Relaxed structures: Ru(0001) on LiF(001) (rock salt structure)

The metal film is strained to fit the substrate, and the learned potential PET-MAD placed it. DFT then relaxed the substrate's upper half and the film's two nearest planes, with the rest of the film rigid.

The substrate's slab alone (55 F and 55 Li atoms), relaxed in r2SCAN+rVV10:
110
Lattice="2.8095 8.4285 0 -8.4285 5.619 0 0 0 28.3469" pbc="T T F"
F -1.405 1.407 5.5
F -4.215 4.216 5.5
F -1.405 4.216 5.5
F 1.404 4.216 5.5
F -7.024 7.026 5.5
F -4.215 7.026 5.5
F -1.405 7.026 5.5
F 1.404 7.026 5.5
F -4.215 9.835 5.5
F -1.405 9.835 5.5
F -4.215 12.645 5.5
Li 0 0.003 5.559
Li -2.809 2.812 5.559
Li 0 2.812 5.559
Li -5.619 5.622 5.559
Li -2.809 5.622 5.559
Li 0 5.622 5.559
Li -5.619 8.431 5.559
Li -2.809 8.431 5.559
Li 0 8.431 5.559
Li -5.619 11.241 5.559
Li -2.809 11.241 5.559
F 0 0.002 7.512
Li -1.404 1.407 7.5
F -2.809 2.812 7.512
F 0 2.812 7.512
Li -4.214 4.216 7.5
Li -1.404 4.216 7.5
Li 1.405 4.216 7.5
F -5.619 5.621 7.512
F -2.809 5.621 7.512
F 0 5.621 7.512
Li -7.023 7.026 7.5
Li -4.214 7.026 7.5
Li -1.404 7.026 7.5
Li 1.405 7.026 7.5
F -5.619 8.431 7.512
F -2.809 8.431 7.512
F 0 8.431 7.512
Li -4.214 9.835 7.5
Li -1.404 9.835 7.5
F -5.619 11.24 7.512
F -2.809 11.24 7.512
Li -4.214 12.645 7.5
Li 0 0 9.497
F -1.405 1.405 9.497
Li -2.809 2.809 9.497
Li 0 2.81 9.497
F -4.214 4.214 9.497
F -1.405 4.214 9.497
F 1.405 4.214 9.497
Li -5.619 5.619 9.497
Li -2.81 5.619 9.497
Li 0 5.619 9.497
F -7.024 7.024 9.497
F -4.214 7.024 9.497
F -1.405 7.024 9.497
F 1.405 7.024 9.497
Li -5.619 8.428 9.497
Li -2.81 8.428 9.497
Li 0 8.428 9.497
F -4.214 9.833 9.497
F -1.405 9.833 9.497
Li -5.619 11.238 9.497
Li -2.809 11.238 9.497
F -4.214 12.643 9.497
Li -1.407 1.402 11.489
F -2.812 2.807 11.477
F -0.003 2.807 11.477
Li -4.217 4.211 11.489
Li -1.407 4.211 11.489
Li 1.402 4.211 11.489
F -5.622 5.616 11.477
F -2.812 5.616 11.477
F -0.003 5.616 11.477
Li -7.027 7.021 11.489
Li -4.217 7.021 11.489
Li -1.408 7.021 11.489
Li 1.402 7.021 11.489
F -5.622 8.426 11.477
F -2.812 8.426 11.477
F -0.003 8.426 11.477
F 2.807 8.426 11.477
Li -4.217 9.83 11.489
Li -1.407 9.83 11.489
F -5.622 11.235 11.477
F -2.812 11.235 11.477
Li -4.217 12.64 11.489
Li -2.814 2.808 13.426
Li -0.004 2.808 13.426
Li -5.623 5.617 13.426
Li -2.814 5.617 13.426
Li -0.004 5.617 13.426
Li -5.623 8.427 13.426
Li -2.814 8.427 13.426
Li -0.004 8.427 13.426
Li 2.805 8.427 13.426
Li -5.623 11.236 13.426
Li -2.814 11.236 13.426
F -1.407 1.398 13.485
F -4.216 4.208 13.485
F -1.407 4.208 13.485
F 1.403 4.208 13.485
F -7.026 7.017 13.485
F -4.216 7.017 13.485
F -1.407 7.017 13.485
F 1.403 7.017 13.485
F -4.216 9.827 13.485
F -1.407 9.827 13.485
F -4.216 12.636 13.485

The strained film alone (56 Ru atoms), relaxed in r2SCAN+rVV10:
56
Lattice="2.8095 8.4285 0 -8.4285 5.619 0 0 0 28.3469" pbc="T T F"
Ru -1.11 1.583 15.82
Ru -3.718 2.586 15.82
Ru 0.897 3.188 15.82
Ru -1.712 4.191 15.82
Ru -4.32 5.195 15.82
Ru 0.295 5.797 15.82
Ru -6.929 6.198 15.82
Ru -2.314 6.8 15.82
Ru 2.302 7.402 15.82
Ru -4.922 7.804 15.82
Ru -0.307 8.406 15.82
Ru -2.916 9.409 15.82
Ru -5.524 10.412 15.82
Ru -3.518 12.018 15.82
Ru 0.444 1.735 17.886
Ru -2.165 2.738 17.886
Ru -4.774 3.742 17.886
Ru -0.158 4.344 17.886
Ru -2.767 5.347 17.886
Ru 1.848 5.949 17.886
Ru -5.376 6.35 17.886
Ru -0.76 6.952 17.886
Ru -3.369 7.956 17.886
Ru 1.246 8.558 17.886
Ru -5.978 8.959 17.886
Ru -1.362 9.561 17.886
Ru -3.971 10.565 17.886
Ru -4.573 13.174 17.886
Ru -1.1 1.586 20.022
Ru -3.708 2.59 20.022
Ru 0.907 3.192 20.022
Ru -1.702 4.195 20.022
Ru -4.31 5.198 20.022
Ru 0.305 5.801 20.022
Ru -6.919 6.202 20.022
Ru -2.304 6.804 20.022
Ru 2.312 7.406 20.022
Ru -4.912 7.807 20.022
Ru -0.297 8.409 20.022
Ru -2.906 9.413 20.022
Ru -5.514 10.416 20.022
Ru -3.508 12.022 20.022
Ru 0.439 1.787 22.15
Ru -2.17 2.79 22.15
Ru -4.779 3.794 22.15
Ru -0.163 4.396 22.15
Ru -2.772 5.399 22.15
Ru 1.844 6.001 22.15
Ru -5.381 6.403 22.15
Ru -0.765 7.005 22.15
Ru -3.374 8.008 22.15
Ru 1.242 8.61 22.15
Ru -5.983 9.011 22.15
Ru -1.367 9.614 22.15
Ru -3.976 10.617 22.15
Ru -4.578 13.226 22.15
